Relaxed crystal structures

Hf4TaC4N (I4/m), relaxed in r2SCAN:
{"group": "I4/m", "cell": {"a": 7.234, "c": 4.591}, "sites": [["Ta", "2a", 0, 0, 0], ["N", "2b", 0, 0, 0.5], ["Hf", "8h", 0.1992, 0.3995, 0], ["C", "8h", 0.294, 0.0983, 0]]}

ThHf7C8 (Fm-3m), relaxed in LDA:
{"group": "Fm-3m", "cell": {"a": 9.352}, "sites": [["Th", "4a", 0, 0, 0], ["Hf", "4b", 0.5, 0.5, 0.5], ["Hf", "24d", 0, 0.25, 0.25], ["C", "24e", 0.2597, 0, 0], ["C", "8c", 0.25, 0.25, 0.25]]}

Hf3Ti3C5O (Cm), relaxed in r2SCAN:
{"group": "Cm", "cell": {"a": 5.511, "b": 9.533, "c": 5.482, "beta": 109.7}, "sites": [["O", "2a", 0.494, 0, 0.98], ["C", "4b", 0.988, 0.167, 0.962], ["C", "2a", -0.004, 0, 0.4879], ["C", "4b", -0.0031, 0.3331, 0.4875], ["Hf", "2a", 0.2412, 0, 0.2345], ["Hf", "4b", 0.2435, 0.3317, 0.2245], ["Ti", "2a", 0.7583, 0, 0.7173], ["Ti", "4b", 0.731, 0.3244, 0.7191]]}

MgHf7C4N4 (R3m), relaxed in LDA:
{"group": "R3m", "cell": {"a": 6.388, "c": 15.641}, "sites": [["Mg", "3a", 0, 0, 0], ["Hf", "3a", 0, 0, 0.501], ["Hf", "9b", 0.5005, 0.4995, 0.9996], ["Hf", "9b", 0.4998, 0.5002, 0.5016], ["C", "3a", 0, 0, 0.2506], ["C", "9b", 0.8313, 0.1687, 0.9164], ["N", "3a", 0, 0, 0.7505], ["N", "9b", 0.1683, 0.8317, 0.0851]]}

MgHf23C12N12 (Pm), relaxed in r2SCAN:
{"group": "Pm", "cell": {"a": 6.483, "b": 9.721, "c": 9.166, "beta": 89.98}, "sites": [["Mg", "1a", -0.0018, 0, -0.001], ["Hf", "2c", 0.9968, 0.3309, 0.999], ["N", "2c", 0.2526, 0.1683, 0.0001], ["N", "1b", 0.2502, 0.5, 0], ["Hf", "1a", 0.5029, 0, 0.0013], ["Hf", "2c", 0.5017, 0.3342, 0.0012], ["C", "2c", 0.7469, 0.169, 0], ["C", "1b", 0.7508, 0.5, 0], ["N", "1a", 0.0008, 0, 0.2521], ["N", "2c", -0.0003, 0.3331, 0.2497], ["Hf", "2c", 0.2518, 0.1657, 0.2488], ["Hf", "1b", 0.2521, 0.5, 0.2512], ["C", "1a", 0.5005, 0, 0.2493], ["C", "2c", 0.5, 0.3328, 0.25], ["Hf", "2c", 0.7486, 0.1659, 0.2461], ["Hf", "1b", 0.7472, 0.5, 0.2485], ["Hf", "1a", 0.0029, 0, 0.5003], ["Hf", "2c", 0.0028, 0.3324, 0.5012], ["C", "2c", 0.25, 0.1665, 0.5], ["C", "1b", 0.2502, 0.5, 0.5], ["Hf", "1a", 0.4978, 0, 0.4982], ["Hf", "2c", 0.4972, 0.3331, 0.4987], ["N", "2c", 0.7504, 0.1665, 0.5], ["N", "1b", 0.7495, 0.5, 0.5001], ["C", "1a", 0.0005, 0, 0.747], ["C", "2c", -0.0001, 0.333, 0.7502], ["Hf", "2c", 0.2462, 0.1652, 0.7508], ["Hf", "1b", 0.2469, 0.5, 0.7489], ["N", "1a", 0.5004, 0, 0.7505], ["N", "2c", 0.5001, 0.3328, 0.7499], ["Hf", "2c", 0.7541, 0.1653, 0.7537], ["Hf", "1b", 0.7529, 0.5, 0.7516]]}

CaHf7C4N4 (R3m), relaxed in LDA:
{"group": "R3m", "cell": {"a": 6.446, "c": 15.783}, "sites": [["Ca", "3a", 0, 0, 0], ["Hf", "3a", 0, 0, 0.4955], ["Hf", "9b", 0.5005, 0.4995, 0.9947], ["Hf", "9b", 0.4992, 0.5008, 0.4975], ["C", "3a", 0, 0, 0.2459], ["C", "9b", 0.8292, 0.1708, 0.9106], ["N", "3a", 0, 0, 0.746], ["N", "9b", 0.1726, 0.8274, 0.0822]]}

CaHf31C16N16 (R3m), relaxed in r2SCAN:
{"group": "R3m", "cell": {"a": 12.996, "c": 15.922}, "sites": [["Ca", "3a", 0, 0, 0.0038], ["Hf", "3a", 0, 0, 0.5016], ["Hf", "9b", 0.8338, 0.1662, 0.1673], ["Hf", "9b", 0.0833, 0.9167, 0.1679], ["Hf", "9b", 0.9167, 0.0833, 0.3319], ["Hf", "9b", 0.9172, 0.0828, 0.8356], ["Hf", "9b", 0.7501, 0.2499, 0.9988], ["Hf", "9b", 0.1668, 0.8332, 0.332], ["Hf", "18c", 0.249, 0.2495, 0.9983], ["Hf", "18c", 0.3334, 0.4166, 0.1679], ["C", "3a", 0, 0, 0.2501], ["C", "9b", 0.0859, 0.9141, 0.9141], ["C", "9b", 0.8333, 0.1667, 0.9166], ["C", "9b", 0.25, 0.75, 0.25], ["C", "18c", 0.2498, 0.2502, 0.2502], ["N", "3a", 0, 0, 0.75], ["N", "9b", 0.9133, 0.0867, 0.0865], ["N", "9b", 0.1668, 0.8332, 0.0833], ["N", "9b", 0.0833, 0.9167, 0.4167], ["N", "18c", 0.4169, 0.3338, 0.0831]]}

CaHf31C16N16 (Cm), relaxed in r2SCAN:
{"group": "Cm", "cell": {"a": 12.994, "b": 12.995, "c": 9.188, "beta": 89.99}, "sites": [["Ca", "2a", 0.003, 0, -0.0001], ["N", "2a", -0.0001, 0, 0.2598], ["Hf", "2a", 0.0019, 0, 0.4996], ["N", "2a", -0.0002, 0, 0.7407], ["Hf", "2a", 0.2496, 0, -0.0005], ["C", "2a", 0.25, 0, 0.248], ["Hf", "2a", 0.2488, 0, 0.5005], ["C", "2a", 0.25, 0, 0.7524], ["Hf", "2a", 0.5016, 0, 0.0007], ["C", "2a", 0.4988, 0, 0.2477], ["Hf", "2a", 0.5021, 0, 0.4997], ["C", "2a", 0.4989, 0, 0.7522], ["Hf", "2a", 0.7514, 0, -0.0002], ["C", "2a", 0.7512, 0, 0.2497], ["Hf", "2a", 0.7491, 0, 0.5002], ["C", "2a", 0.7513, 0, 0.7505], ["N", "4b", 0.1297, 0.1296, 0], ["Hf", "4b", 0.1265, 0.1248, 0.2521], ["C", "4b", 0.1243, 0.1252, 0.4999], ["Hf", "4b", 0.1255, 0.125, 0.7478], ["C", "4b", 0.8722, 0.1302, -0.0001], ["Hf", "4b", 0.8733, 0.1247, 0.2476], ["N", "4b", 0.8761, 0.1252, 0.4998], ["Hf", "4b", 0.8744, 0.1249, 0.752], ["Hf", "4b", 0.2491, 0.2512, 0.0026], ["C", "4b", 0.2504, 0.2495, 0.2494], ["Hf", "4b", 0.2482, 0.2507, 0.4983], ["N", "4b", 0.2506, 0.2493, 0.7508], ["Hf", "4b", -0.0015, 0.2484, 0.9974], ["N", "4b", -0.0008, 0.2494, 0.2488], ["Hf", "4b", 0.0016, 0.2499, 0.5019], ["C", "4b", -0.0006, 0.2494, 0.7513], ["N", "4b", 0.375, 0.1249, 0], ["Hf", "4b", 0.3744, 0.1239, 0.2519], ["N", "4b", 0.375, 0.1264, 0.5], ["Hf", "4b", 0.3759, 0.1237, 0.7483], ["N", "4b", 0.1237, 0.3738, 0.0002], ["Hf", "4b", 0.1253, 0.376, 0.2519], ["C", "4b", 0.1251, 0.3741, 0.5001], ["Hf", "4b", 0.1245, 0.3761, 0.7484]]}

MgHf15C8N8 (P1), relaxed in LDA:
{"group": "P1", "cell": {"a": 6.39, "b": 6.39, "c": 9.043, "alpha": 90, "beta": 90.02, "gamma": 90.06}, "sites": [["Mg", "1a", -0.0006, -0.0005, -0.0008], ["Hf", "1a", 0.5012, 0.9984, 0.0016], ["Hf", "1a", 0.9982, 0.5013, 0.9986], ["Hf", "1a", 0.5005, 0.5006, 0.0015], ["N", "1a", 0.252, 0.2521, 0.0003], ["N", "1a", 0.2538, 0.7469, 0.0001], ["N", "1a", 0.7469, 0.2539, 0.0001], ["C", "1a", 0.7471, 0.7472, 0.0002], ["N", "1a", 0.0006, 0.0007, 0.248], ["N", "1a", -0.0001, 0.5, 0.2464], ["C", "1a", 0.5001, -0.0001, 0.2475], ["C", "1a", 0.5, 0.5, 0.2479], ["Hf", "1a", 0.2503, 0.2488, 0.25], ["Hf", "1a", 0.2504, 0.7511, 0.2503], ["Hf", "1a", 0.7496, 0.2491, 0.2503], ["Hf", "1a", 0.7496, 0.7511, 0.2479], ["Hf", "1a", 0.0006, 0.0007, 0.4998], ["Hf", "1a", 0.4995, 0.0006, 0.4992], ["Hf", "1a", 0.0006, 0.4996, 0.5], ["Hf", "1a", 0.4993, 0.4994, 0.4996], ["C", "1a", 0.25, 0.2502, 0.4999], ["C", "1a", 0.2499, 0.75, 0.4999], ["C", "1a", 0.75, 0.2501, 0.4999], ["N", "1a", 0.75, 0.75, 0.5], ["C", "1a", 0.0002, 0.0004, 0.7498], ["C", "1a", -0.0002, 0.5002, 0.7523], ["N", "1a", 0.4999, 0, 0.7532], ["N", "1a", 0.4998, 0.4999, 0.7529], ["Hf", "1a", 0.2466, 0.2484, 0.7496], ["Hf", "1a", 0.247, 0.7517, 0.7492], ["Hf", "1a", 0.7529, 0.2486, 0.7491], ["Hf", "1a", 0.7531, 0.7518, 0.7518]]}

CaHf15C8N8 (Pm), relaxed in LDA:
{"group": "Pm", "cell": {"a": 6.415, "b": 9.079, "c": 6.421, "beta": 89.99}, "sites": [["Ca", "1a", 0.0036, 0, 0.0036], ["Hf", "1a", 0.5017, 0, 0.9984], ["Hf", "1a", 0.997, 0, 0.5028], ["Hf", "1a", 0.4992, 0, 0.4995], ["N", "1a", 0.2553, 0, 0.2603], ["N", "1a", 0.2544, 0, 0.7407], ["N", "1a", 0.7458, 0, 0.2594], ["C", "1a", 0.7462, 0, 0.7426], ["N", "2c", 0.0001, 0.257, 0.0001], ["N", "2c", 0, 0.2474, 0.4999], ["C", "2c", 0.5, 0.2479, -0.0001], ["C", "2c", 0.4999, 0.2491, 0.4999], ["Hf", "2c", 0.2528, 0.2515, 0.2494], ["Hf", "2c", 0.2519, 0.2514, 0.7511], ["Hf", "2c", 0.748, 0.2515, 0.2488], ["Hf", "2c", 0.7474, 0.249, 0.7505], ["Hf", "1b", 0.0012, 0.5, 0.001], ["Hf", "1b", 0.5001, 0.5, 0.0001], ["Hf", "1b", 0.0009, 0.5, 0.4991], ["Hf", "1b", 0.4997, 0.5, 0.4996], ["C", "1b", 0.2476, 0.5, 0.2507], ["C", "1b", 0.2475, 0.5, 0.7493], ["C", "1b", 0.7525, 0.5, 0.2506], ["N", "1b", 0.7533, 0.5, 0.7493]]}

ScMgHf14C8N8 (Pm), relaxed in r2SCAN:
{"group": "Pm", "cell": {"a": 6.475, "b": 9.161, "c": 6.471, "beta": 90.08}, "sites": [["Mg", "1a", -0.0003, 0, 0.0005], ["Hf", "1a", 0.5012, 0, 0.9979], ["Hf", "1a", 0.996, 0, 0.5034], ["Sc", "1a", 0.4982, 0, 0.4987], ["N", "1a", 0.2446, 0, 0.25], ["N", "1a", 0.2464, 0, 0.749], ["N", "1a", 0.7542, 0, 0.2521], ["C", "1a", 0.7522, 0, 0.7489], ["N", "2c", 0.0002, 0.2517, 0.0005], ["N", "2c", -0.0005, 0.2465, 0.5002], ["C", "2c", 0.4999, 0.2471, 0], ["C", "2c", 0.4994, 0.2495, 0.4997], ["Hf", "2c", 0.2521, 0.2482, 0.2486], ["Hf", "2c", 0.2523, 0.2489, 0.751], ["Hf", "2c", 0.7472, 0.2488, 0.2491], ["Hf", "2c", 0.7472, 0.2453, 0.7512], ["Hf", "1b", 0.0012, 0.5, 0.0013], ["Hf", "1b", 0.4996, 0.5, 0.0004], ["Hf", "1b", 0.001, 0.5, 0.4989], ["Hf", "1b", 0.4993, 0.5, 0.4994], ["C", "1b", 0.2466, 0.5, 0.2503], ["C", "1b", 0.2465, 0.5, 0.7498], ["C", "1b", 0.753, 0.5, 0.2502], ["N", "1b", 0.754, 0.5, 0.7499]]}
